Relaxed structures: LuPd on amorphous Al2O3

The learned potential PET-MAD made the oxide and the electrode by melting and quenching. DFT then relaxed the atoms toward forces of 0.1 eV/Å.

A periodic stack of oxide and electrode (Al58Lu28O87Pd27), relaxed in r2SCAN:
200
Lattice="10.5 0 0 0 10.5 0 0 0 26.9943" pbc="T T T"
O 10.077 10.293 0.111
O 7.532 8.488 0.186
Al 9.936 3.35 0.607
O 6.963 5.723 0.659
O 1.779 5.844 0.666
Al 0.172 6.365 0.861
O 2.265 9.274 1.25
O 4.292 1.816 1.266
O 4.069 4.692 1.269
O 1.209 3.142 1.379
O 6.54 3.28 1.419
O 6.654 0.285 1.545
O 9.152 1.937 1.478
O 9.798 4.929 1.538
Al 4.824 0.036 1.611
Al 10.082 0.388 1.833
Al 7.416 1.808 1.86
Al 7.23 9.085 1.859
Al 4.869 3.274 2.013
O 5.429 8.762 2.032
Al 2.681 5.495 2.086
O 0.169 7.587 2.165
Al 6.997 5.913 2.401
O 8.964 9.629 2.524
Al 1.71 8.364 2.556
O 0.998 0.99 2.719
O 7.728 7.486 2.709
O 2.978 7.137 2.814
Al 4.633 7.693 3.138
O 4.005 0.108 3.243
Al 1.286 2.788 3.192
O 5.454 6.137 3.227
Al 9.464 4.697 3.261
Al 9.324 7.876 3.345
O 7.728 4.597 3.356
O 7.23 1.883 3.576
O 2.102 4.591 3.567
O 5.109 3.523 3.755
Al 2.354 0.39 3.981
O 10.216 3.292 3.983
O 1.329 9.341 4.025
O 9.724 6.16 4.083
Al 6.927 3.432 4.49
Al 4.962 5.078 4.567
O 2.025 2.023 4.67
O 4.796 8.381 4.743
Al 4.792 10.152 4.814
O 9.438 0.598 5.041
Al 7.675 0.947 5.014
O 9.503 8.298 5.116
Al 2.179 5.211 5.341
O 3.748 6.064 5.345
Al 0.031 9.69 5.273
O 6.324 0.049 5.406
Al 9.75 2.355 5.444
O 6.279 4.7 5.638
O 3.27 10.487 5.585
O 8.023 2.619 5.711
Al 9.787 6.618 5.782
O 0.984 6.24 6.168
Al 4.423 7.491 6.223
O 2.758 3.958 6.414
Al 2.07 2.325 6.532
O 0.288 2.365 6.786
O 0.849 9.905 6.764
O 8.669 5.838 6.879
Al 6.872 5.502 7.149
O 5.806 6.992 7.147
O 3.212 8.29 7.183
Al 2.634 10.027 7.191
Lu 1.677 7.136 8.166
Lu 3.975 3.922 8.308
Lu 0.078 0.715 8.432
Pd 2.837 1.402 8.747
Lu 9.177 5.151 9.011
Lu 5.572 7.083 9.371
Pd 6.579 4.544 9.499
Pd 8.143 9.981 9.611
Pd 0.043 8.605 9.752
Pd 2.743 5.657 10.022
Lu 6.521 1.703 10.442
Pd 9.209 2.354 10.383
Lu 1.366 3.232 10.499
Pd 8.339 7.117 10.693
Lu 2.658 9.799 10.747
Pd 5.752 9.461 10.888
Pd 3.837 1.902 11.18
Pd 3.905 7.568 11.679
Lu 0.797 6.884 11.787
Lu 4.593 4.697 11.859
Lu 9.382 9.922 11.993
Lu 8.033 4.262 12.268
Pd 10.292 2.59 12.929
Pd 2.022 4.633 12.93
Lu 6.594 7.553 12.85
Pd 7.824 1.36 13.108
Pd 5.444 2.731 13.375
Lu 5.202 10.412 13.422
Pd 1.633 9.441 13.515
Lu 2.374 1.843 13.565
Pd 9.064 6.574 13.602
Lu 3.289 6.946 14.26
Pd 6.075 5.334 14.394
Pd 7.842 9.357 14.557
Lu 0.213 4.489 15.033
Lu 9.963 0.735 15.129
Lu 7.265 2.905 15.428
Lu 0.105 7.994 15.356
Pd 4.412 1.341 15.59
Lu 3.955 4.104 15.836
Pd 5.245 7.978 15.873
Lu 7.729 6.743 16.223
Lu 2.809 9.696 16.201
Pd 1.893 2.135 16.355
Pd 2.007 6.436 16.799
Lu 6.394 10.243 16.911
Pd 9.711 2.733 17.064
Pd 8.925 9.159 17.166
Pd 0.621 0.102 17.629
Pd 5.464 2.472 17.717
Pd 9.828 5.677 17.777
Lu 1.426 4.047 18.304
Lu 4.251 6.879 18.342
Lu 7.666 3.401 18.851
Lu 0.544 8.006 18.888
Al 4.318 3.902 19.293
O 2.696 3.53 20.012
O 3.998 8.251 20.001
O 4.938 5.431 20.054
Al 9.544 5.221 20.182
O 7.759 4.946 20.398
O 8.191 2.228 20.532
O 6.919 10.056 20.483
Al 5.464 9.013 20.562
O 6.631 7.597 20.654
O 9.701 8.5 20.728
O 1.629 7.517 20.838
O 10.488 3.752 20.911
Al 6.39 5.863 20.93
Al 8.014 8.703 20.964
Al 7.151 1.089 21.336
O 0.685 1.417 21.346
Al 1.704 3.045 21.36
Al 9.592 2.122 21.642
Al 3.127 8.198 21.613
O 9.818 5.991 21.812
Al 0.183 7.5 21.798
O 4.694 9.421 22.101
O 5.761 1.529 22.257
O 8.633 0.642 22.35
O 2.768 1.943 22.43
O 2.112 9.447 22.516
Al 1.605 0.631 22.583
O 1.773 4.465 22.624
Al 10.496 4.651 22.76
O 6.368 5.885 22.796
O 7.82 8.573 22.764
Al 4.365 2.174 23.039
O 3.445 6.983 22.955
O 9.928 3.012 23.19
O 4.527 3.956 23.241
Al 3.175 5.237 23.312
Al 6.721 7.46 23.591
O 0.333 7.617 23.591
Al 8.435 10.044 23.723
Al 5.24 10.084 23.676
Al 6.13 4.464 23.891
O 0.752 0.192 24.14
O 7.433 3.29 24.059
Al 1.341 8.985 24.058
O 6.838 0.065 24.294
O 5.351 8.349 24.326
O 4.376 1.025 24.442
O 9.835 5.184 24.394
Al 9.242 3.435 24.786
Al 9.508 6.919 24.766
Al 7.227 1.682 24.867
Al 3.867 7.408 24.895
O 9.241 9.004 24.891
O 3.169 5.694 25.016
O 7.619 6.849 25.002
O 8.947 1.35 25.068
O 2.573 8.686 25.298
O 5.732 4.68 25.619
Al 0.101 0.923 25.684
O 0.313 2.786 26.04
O 6.231 2.178 26.188
O 3.46 3.171 26.162
Al 4.538 1.619 26.278
O 1.862 0.873 26.416
Al 4.08 5.032 26.393
O 4.8 6.912 26.41
O 8.576 3.757 26.454
Al 6.588 7.054 26.52
O 9.955 7.225 26.507
Al 9.166 8.855 26.612
Al 2.719 9.831 26.712
Al 6.875 3.993 26.819
O 4.384 10.363 26.838
Al 1.956 2.595 26.855

A periodic stack of oxide and electrode (Al58Lu28O87Pd27), relaxed in r2SCAN:
200
Lattice="10.5 0 0 0 10.5 0 0 0 27.3259" pbc="T T T"
O 2.812 7.847 0.043
O 7.426 8.966 0.083
O 9.407 5.171 0.387
Al 6.26 2.186 0.518
O 6.72 3.893 0.477
O 4.49 1.761 0.611
O 6.824 6.429 0.634
Al 0.828 0.84 0.7
Al 3.374 6.179 0.715
Al 4.087 0.011 0.941
Al 3.129 2.845 1.044
O 2.263 10.199 0.99
Al 7.956 5.296 1.449
Al 6.168 7.955 1.439
Al 1.677 8.338 1.441
O 3.561 4.499 1.513
O 1.606 6.481 1.457
O 10.293 8.629 1.479
Al 0.139 5.579 1.665
O 5.476 9.741 1.799
O 4.561 7.105 1.869
O 0.207 1.387 2.233
O 6.645 1.699 2.171
O 0.485 4.101 2.346
O 9.223 6.413 2.465
O 2.733 2.454 2.699
Al 6.784 -0.001 2.854
O 7.188 7.969 2.901
Al 9.046 8.346 2.885
O 8.562 10.155 2.852
O 7.655 4.6 3.049
Al 1.028 2.764 3.222
O 2.399 8.465 3.157
Al 6.838 3.054 3.336
Al 3.436 4.066 3.4
Al 3.791 7.314 3.468
Al 9.657 0.905 3.59
O 5.109 3.371 3.998
O 3.124 5.776 3.973
O 8.187 2.157 4.112
Al 8.705 5.853 4.171
O 9.194 7.699 4.545
O 0.193 9.984 4.541
O 6.393 10.009 4.463
O 1.987 3.79 4.646
O 0.216 2.017 4.655
O 4.904 7.914 4.717
Al 6.731 7.989 4.702
Al 1.672 8.987 4.726
O 10.238 5.262 4.975
Al 1.654 5.56 5.149
O 7.205 6.207 5.25
O 1.583 7.426 5.571
Al 4.884 2.783 5.715
O 2.93 9.769 5.768
Al 7.977 2.321 5.873
Al 1.401 2.577 5.936
O 6.296 1.748 6.026
O 3.277 2.094 6.08
Al 6.848 10.411 6.13
Al 10.232 0.103 6.174
O 8.582 0.707 6.244
O 7.472 8.667 6.235
Al 4.361 8.8 6.187
Al 9.091 7.938 6.318
O 8.155 3.989 6.396
Al 9.754 4.775 6.629
O 5.302 4.162 6.727
O 1.107 0.94 6.837
Al 6.784 5.232 6.837
O 2.042 5.389 6.923
Al 2.888 0.633 7.093
O 0.387 3.511 7.103
O 10.13 9.133 7.136
O 5.359 9.961 7.092
O 9.388 6.434 7.221
O 3.928 7.499 7.247
Al 2.156 7.121 7.339
Lu 4.908 3.751 8.83
Lu 1.55 4.34 8.851
Lu 0.656 9.902 8.969
Lu 5.298 0.134 9.188
Lu 4.596 7.174 9.223
Pd 9.97 1.905 9.348
Lu 9.299 6.927 9.361
Pd 2.794 1.402 9.54
Pd 7.166 2.398 9.518
Pd 6.866 5.514 9.496
Pd 1.67 7.346 9.768
Pd 9.619 4.402 10.365
Pd 7.008 8.28 10.466
Lu 8.315 0.332 10.883
Pd 3.428 5.175 10.986
Pd 10.123 8.672 11.516
Lu 2.616 9.315 11.603
Lu 0.629 2.265 11.816
Lu 4.137 2.416 11.873
Pd 5.267 9.741 11.918
Lu 7.536 3.576 12.059
Lu 0.71 5.924 12.118
Pd 8.299 6.385 12.066
Lu 5.351 6.688 12.428
Lu 7.586 9.017 13.349
Pd 9.091 1.075 13.624
Pd 6.143 1.287 13.578
Pd 2.341 1.082 13.682
Pd 2.444 4.169 13.735
Pd 2.691 7.197 13.674
Pd 9.879 4.042 13.895
Pd 5.586 4.327 13.907
Lu 0.459 9.205 14.205
Lu 4.201 9.687 14.614
Lu 8.002 6.06 14.803
Lu 4.117 2.582 15.344
Lu 7.625 2.772 15.466
Lu 0.571 2.159 15.588
Lu 1.028 5.78 15.735
Lu 4.446 6.309 15.857
Pd 6.388 8.325 15.949
Pd 2.125 8.421 16.29
Lu 8.275 10.197 16.39
Pd 9.603 7.835 16.52
Pd 5.727 0.783 16.692
Pd 9.046 4.734 17.007
Pd 2.781 0.831 17.057
Pd 6.019 4.399 17.166
Pd 2.994 4.169 17.253
Pd 9.249 1.847 17.7
Lu 4.263 9.103 17.962
Lu 0.52 9.882 18.147
Lu 7.196 6.878 18.239
Lu 0.706 3.814 18.674
Al 4.259 5.657 18.789
Lu 4.81 2.519 18.874
O 3.754 8.823 20.028
O 1.162 2.503 20.247
O 0.95 5.11 20.339
O 0.65 9.427 20.274
O 6.712 7.516 20.361
O 4.304 5.844 20.696
Al 4.925 7.57 20.743
O 5.368 3.261 20.904
Al 2.289 9.182 20.965
Al 0.644 1.242 21.299
Al 0.691 6.463 21.417
O 9.706 7.426 21.388
O 9.558 0.534 21.612
Al 1.141 3.785 21.653
Al 7.887 7.38 21.723
Al 9.898 9.263 21.791
O 2.035 0.244 21.916
Al 4.255 4.451 21.891
O 2.063 7.59 21.855
O 2.817 3.396 22.245
Al 6.34 2.714 22.291
O 7.035 1.124 22.354
O 4.628 8.253 22.37
O 0.031 2.602 22.45
O 8.168 8.981 22.452
O 0.72 5.228 22.718
O 7.349 6.139 22.736
Al 8.933 1.906 22.77
O 7.861 3.402 22.992
Al 3.139 7.203 23.328
O 0.397 9.432 23.334
O 5.062 3.311 23.381
O 3.932 5.615 23.399
Al 7.55 10.299 23.375
Al 3.463 2.331 23.644
O 3.837 0.474 23.7
Al 4.758 9.444 23.666
Al 1.887 0.117 23.752
Al 7.735 4.969 23.892
O 8.713 0.809 24.289
O 1.761 1.788 24.323
Al 0.511 5.594 24.369
O 1.491 7.053 24.441
O 6.319 9.725 24.521
O 3.861 8.244 24.624
Al 4.58 4.691 24.793
O 9.258 5.304 24.779
Al 0.568 8.532 24.837
O 6.391 4.915 25.145
O 3.475 3.343 25.225
O 1.824 9.716 25.361
Al 1.816 2.915 25.662
O 0.947 4.454 25.675
O 9.831 8.173 25.939
Al 8.772 1.216 26.018
Al 3.207 8.901 26.082
O 9.355 2.758 26.196
Al 9.722 4.372 26.226
Al 6.363 9.928 26.321
O 4.363 5.59 26.537
O 7.033 1.08 26.639
O 4.611 9.841 26.676
Al 6.069 5.268 26.866
O 9.873 0.232 27.068
O 1.784 2.243 27.308
Al 9.285 9.021 27.314

A periodic stack of oxide and electrode (Al58Lu28O87Pd27), relaxed in r2SCAN:
200
Lattice="10.5 0 0 0 10.5 0 0 0 27.2624" pbc="T T T"
O 4.221 5.396 0.05
Al 5.964 8.933 0.078
O 7.082 4.229 0.354
O 7.613 8.245 0.435
O 0.595 1.729 0.502
Al 5.384 4.142 0.517
Al 0.89 3.508 0.653
Al 6.022 1.382 0.842
O 0.483 9.696 0.987
Al 2.726 5.413 1.118
O 4.744 8.851 1.319
Al 8.161 3.547 1.503
O 9.899 4.069 1.508
O 7.668 1.798 1.597
O 2.437 3.661 1.633
O 1.398 6.508 1.649
Al 0.354 7.96 1.623
Al 0.916 0.63 1.962
O 4.936 1.282 2.235
Al 7.731 7.819 2.151
O 5.121 3.96 2.296
O 9.318 7.091 2.29
O 3.582 6.292 2.544
O 6.292 6.794 2.463
Al 4.709 7.622 2.543
O 2.544 0.88 2.571
Al 3.629 2.62 2.574
Al 9.646 5.391 2.776
Al 8.306 0.642 2.851
O 7.958 4.633 2.988
O 7.649 9.407 2.989
Al 4.046 10.41 3.009
O 10.075 0.8 3.092
Al 6.204 5.114 3.171
Al 1.994 6.611 3.427
O 1.12 8.241 3.412
O 4.338 8.752 3.828
O 0.522 5.522 3.864
O 3.266 2.963 4.333
O 7.99 1.338 4.394
O 4.38 0.444 4.683
Al 7.78 8.935 4.821
O 5.844 5.384 4.86
O 7.784 7.241 4.967
Al 0.506 8.838 4.975
O 9.398 9.529 4.975
Al 9.852 0.846 5.082
O 2.635 6.189 5.055
O 0.182 2.46 5.364
Al 4.261 1.949 5.484
Al 1.87 2.968 5.499
O 1.142 10.413 5.486
Al 0.663 5.837 5.627
Al 4.755 9.306 5.58
Al 7.609 5.716 5.748
O 6.537 9.845 5.714
Al 4.306 5.978 5.759
Al 7.148 1.076 5.926
O 9.374 5.118 5.893
O 5.843 2.345 6.145
O 0.463 7.523 6.179
O 4.652 7.613 6.372
O 1.312 4.372 6.494
O 2.848 1.919 6.601
O 8.775 0.932 6.655
Al 10.036 3.599 6.715
Al 2.121 0.197 6.955
O 4.228 4.654 6.985
O 3.785 9.938 6.992
O 7.058 4.956 7.224
Al 5.76 3.734 7.516
Lu 10.475 8.037 8.28
Lu 3.842 8.225 8.381
Lu 2.555 4.594 8.483
Lu 9.337 1.204 8.619
Lu 8.367 4.589 8.955
Lu 3.862 1.349 9.187
Pd 1.351 10.175 9.187
Pd 6.611 2.213 9.433
Pd 1.116 2.576 9.691
Pd 6.12 6.893 9.771
Pd 0.276 5.836 9.906
Lu 6.701 9.83 10.193
Pd 9.527 9.735 10.713
Pd 3.394 5.823 10.812
Pd 3.758 9.72 10.823
Lu 5.859 4.266 11.061
Pd 3.417 2.951 11.409
Lu 8.522 7.238 11.381
Lu 1.53 7.905 11.416
Lu 8.344 1.788 11.841
Pd 8.75 4.548 11.835
Lu 1.417 0.727 11.928
Lu 1.088 4.217 12.131
Lu 5.013 7.628 12.149
Lu 5.109 0.876 12.997
Pd 7.433 9.46 12.983
Pd 10.323 6.505 13.361
Pd 10.311 9.369 13.454
Pd 3.02 9.383 13.586
Pd 6.863 3.399 13.674
Pd 7.004 6.245 13.748
Pd 10.434 2.093 13.84
Lu 4.225 4.438 13.93
Pd 2.771 1.886 14.154
Lu 9.2 4.45 14.827
Lu 1.984 7.166 14.912
Lu 8.21 0.805 15.003
Pd 1.522 4.31 14.968
Lu 5.767 8.523 15.113
Lu 9.088 7.787 15.689
Lu 1.151 10.405 15.745
Pd 4.033 0.027 15.958
Pd 6.119 2.555 16.224
Pd 3.513 5.52 16.53
Pd 0.349 2.465 16.584
Lu 6.289 5.434 16.609
Lu 3.365 2.647 16.77
Pd 9.08 10.202 17.293
Pd 0.82 8.024 17.391
Pd 6.997 8.082 17.556
Lu 8.5 2.986 17.729
Lu 3.759 8.025 17.692
Lu 6.087 0.198 17.82
Lu 0.927 5.215 17.92
Pd 8.806 5.908 18.021
O 8.657 2.84 19.767
O 3.659 7.944 19.83
O 5.286 0.076 19.908
O 1.825 5.184 20.136
Al 2.474 6.79 20.523
O 0.971 7.706 20.603
Al 4.117 9.459 20.642
O 2.513 10.323 20.744
Al 8.836 6.634 20.783
O 10.256 0.05 20.944
Al 9.474 1.74 20.911
O 0.641 2.464 20.936
O 6.115 2.863 20.88
O 7.92 0.634 21.007
Al 6.26 1.066 20.991
O 3.079 2.776 20.972
Al 7.751 3.692 20.989
Al 1.022 9.36 21.01
Al 1.622 3.893 21.275
O 8.324 8.208 21.341
Al 2.019 1.394 21.36
O 7.575 5.383 21.439
Al 4.568 3.525 21.492
O 4.74 5.231 21.595
Al 8.766 9.777 21.729
O 8.774 2.856 22.246
O 2.629 6.883 22.345
O 4.583 8.992 22.262
O 9.908 6.345 22.411
Al 6.189 5.435 22.543
O 5.653 0.915 22.595
Al 0.911 7.253 22.772
O 0.891 9.018 22.779
O 1.631 1.098 23.077
O 1.692 3.926 23.13
Al 4.059 7.486 23.226
O 4.346 3.207 23.254
O 5.843 6.921 23.424
O 9.164 10.298 23.425
O 6.653 3.979 23.541
Al 5.021 10.1 23.705
Al 5.769 2.251 23.841
Al 8.274 3.285 23.891
Al 0.444 10.383 23.859
Al 3.21 4.232 24.108
Al 9.515 6.062 24.14
Al 1.32 2.447 24.215
O 6.666 9.51 24.368
O 3.737 5.863 24.546
O 3.827 8.837 24.521
O 7.459 1.83 24.577
O 9.278 4.446 24.64
O 0.652 6.677 24.557
Al 6.709 7.772 24.661
Al 8.019 0.16 24.764
O 4.771 1.061 24.785
O 8.389 7.315 25.012
O 0.14 1.446 25.056
O 2.689 2.91 25.3
O 1.016 9.618 25.387
Al 2.674 9.244 25.836
Al 3.77 1.638 26.079
Al 4.135 6.645 26.068
O 5.622 7.624 26.105
O 9.035 10.046 26.138
Al 1.088 6.571 26.272
O 2.631 7.528 26.49
Al 8.925 8.284 26.485
Al 0.228 0.308 26.566
O 2.982 0.23 26.679
O 1.451 4.944 26.933
O 6.277 0.08 27.042
O 10.322 7.471 27.108
O 4.919 2.536 27.159

A periodic stack of oxide and electrode (Al58Lu28O87Pd27), relaxed in r2SCAN:
200
Lattice="10.5 0 0 0 10.5 0 0 0 27.2094" pbc="T T T"
O 1.684 1.813 -0.001
Al 1.294 8.502 0.098
O 4.376 3.06 0.217
O 7.776 10.013 0.158
Al 3.502 1.547 0.291
O 5.434 7.81 0.446
O 4.841 0.234 0.686
Al 9.047 5.737 0.744
Al 1.842 5.879 0.658
Al 4.212 9.087 0.83
Al 9.652 10.04 0.765
Al 5.909 3.533 0.869
O 6.903 2.077 1.025
O 8.4 4.035 0.996
O 0.99 9.998 1.004
Al 6.561 0.358 1.098
O 9.647 1.253 1.099
O 0.173 5.449 1.24
O 7.975 6.914 1.423
O 2.022 7.472 1.536
Al 1.034 1.239 1.617
Al 6.249 6.701 1.64
O 5.471 5.074 1.819
Al 8.633 2.452 1.926
O 2.858 1.625 2.141
O 9.409 9.048 2.172
O 2.329 4.868 2.26
O 3.846 9.13 2.581
O 0.158 2.833 2.653
Al 0.606 4.558 2.742
O 6.643 9.884 2.657
Al 3.959 5.041 2.862
Al 7.915 8.482 2.935
Al 2.701 7.844 3.087
O 6.495 7.389 3.284
O 0.723 0.409 3.385
O 7.8 2.111 3.397
O 3.956 6.661 3.583
Al 10.498 9.318 3.557
Al 5.094 9.864 3.627
Al 3.471 2.176 3.689
O 4.92 1.093 4.037
O 4.339 3.746 3.992
O 10.221 5.068 4.112
Al 0.451 1.933 4.223
O 1.348 8.236 4.183
O 8.996 8.717 4.424
Al 6.65 1.614 4.556
Al 5.388 7.166 4.641
O 2.031 2.688 4.7
O 4.982 8.843 5.068
O 9.773 1.586 5.347
O 2.044 5.841 5.638
O 5.631 5.756 5.618
O 6.409 2.954 5.665
Al 5.055 4.096 5.697
O 7.096 0.353 5.761
Al 9.875 5.18 5.796
Al 1.309 7.391 5.838
Al 2.06 4.118 5.955
Al 8.861 8.204 6.091
O 10.104 6.937 6.255
O 7.214 7.679 6.25
Al 8.701 0.802 6.37
O 0.402 3.911 6.616
O 8.282 4.978 6.554
O 3.63 3.794 6.707
O 9.333 9.724 6.939
Al 7.483 3.453 7.019
O 1.561 8.686 7.033
Lu 5.872 9.259 7.09
Al 6.766 6.095 7.157
O 8.611 2.195 7.574
O 6.171 4.361 7.726
O 0.785 1.128 7.826
Al 0.381 9.862 7.878
Al 10.425 2.74 7.974
Lu 4.326 4.243 8.757
Pd 4.963 7.018 8.78
Lu 2.645 8.368 8.936
Lu 10.11 6.35 9.557
Pd 7.486 7.602 9.577
Pd 4.754 10.324 9.581
Lu 2.027 1.21 9.689
Lu 7.885 10.293 9.841
Pd 0.925 3.804 9.979
Pd 0.128 9.12 10.242
Pd 2.704 5.925 10.256
Pd 6.18 2.136 10.57
Pd 3.474 3.232 11.116
Lu 5.199 7.96 11.293
Lu 9.225 3.034 11.352
Pd 8.348 5.665 11.527
Pd 2.817 9.537 11.684
Lu 5.981 4.368 12.144
Pd 7.882 0.742 12.293
Lu 1.398 7.149 12.272
Lu 8.507 8.279 12.403
Lu 4.666 0.977 12.545
Lu 0.388 0.155 12.586
Pd 3.788 5.858 12.906
Lu 2.081 3.584 13.485
Pd 6.375 6.723 13.736
Lu 9.305 5.213 14.102
Pd 6.351 9.654 14.079
Pd 10.072 2.404 14.169
Lu 3.853 8.255 14.451
Pd 9.093 10.194 14.568
Lu 7.201 2.076 14.741
Pd 1.771 6.028 14.89
Pd 4.218 2.266 15.085
Lu 4.778 4.94 15.45
Lu 0.567 8.472 15.543
Lu 1.728 1.062 15.816
Lu 7.758 7.959 15.887
Pd 7.483 4.935 16.224
Lu 5.229 0.013 16.528
Pd 1.907 3.727 16.56
Pd 10.042 6.158 16.602
Pd 5.229 7.424 16.932
Lu 9.552 3.122 17.029
Pd 2.827 9.263 17.043
Pd 9.433 10.484 17.228
Pd 6.435 2.559 17.334
Lu 2.619 6.292 17.765
Pd 5.35 4.94 18.265
Al 10.008 8.329 18.459
Lu 3.714 2.727 18.569
Al 10.292 5.418 18.919
Lu 7.373 0.456 19.012
Pd 5.163 9.301 18.953
Lu 0.898 0.581 19.189
Lu 7.16 6.965 19.23
O 9.309 6.878 19.298
O 1.428 5.941 19.531
O 0.488 9.056 19.822
O 2.826 1.27 20.213
O 3.09 3.93 20.399
O 0.405 2.035 20.767
Al 4.713 4.929 20.778
O 8.414 0.68 20.918
O 7.805 8.248 20.91
Al 3.919 10.415 20.856
Al 2.012 5.459 21.121
O 6.32 6.042 21.072
Al 2.067 2.652 21.269
Al 9.246 2.232 21.404
Al 1.004 8.575 21.408
O 8.363 3.73 21.464
O 3.596 6.16 21.638
O 2.72 9.076 21.587
Al 8.552 9.607 21.753
O 1.079 6.896 22.016
O 5.543 3.775 22.12
Al 7.104 4.728 22.06
O 1.368 4.178 22.214
Al 6.785 7.561 22.231
O 4.727 0.526 22.384
O 10.253 9.434 22.411
Al 3.562 7.747 22.518
O 5.22 8.276 22.608
O 3.042 2.399 22.732
Al 4.826 2.342 23.149
O 7.397 9.324 23.062
O 9.367 1.961 23.168
O 7.47 6.148 23.249
Al 5.792 10.015 23.433
Al 0.581 6.193 23.567
Al 2.444 3.771 23.754
O 9.789 5.037 23.936
O 6.413 1.31 23.983
Al 9.993 3.312 24.158
O 2.067 5.487 24.243
O 2.896 8.039 24.198
Al 10.382 9.361 24.215
Al 8.134 1.355 24.326
O 10.017 7.551 24.256
O 4.119 3.573 24.539
Al 8.612 6.418 24.625
O 1.12 2.811 24.652
O 1.322 10.203 24.846
O 8.949 10.328 24.852
O 5.115 9.309 25.036
Al 3.244 9.625 25.151
O 8.659 2.792 25.347
O 4.704 6.331 25.343
Al 2.854 6.565 25.415
Al 1.696 1.357 25.507
O 7.428 7.71 25.471
O 3.401 0.885 25.647
Al 5.662 7.73 25.742
Al 4.508 4.457 26.02
Al 8.348 9.092 26.005
O 8.739 5.548 26.211
Al 7.993 3.963 26.428
O 1.384 6.961 26.414
O 6.291 4.3 26.496
O 9.965 8.805 26.681
O 3.098 5.26 26.795
O 3.017 8.93 26.783
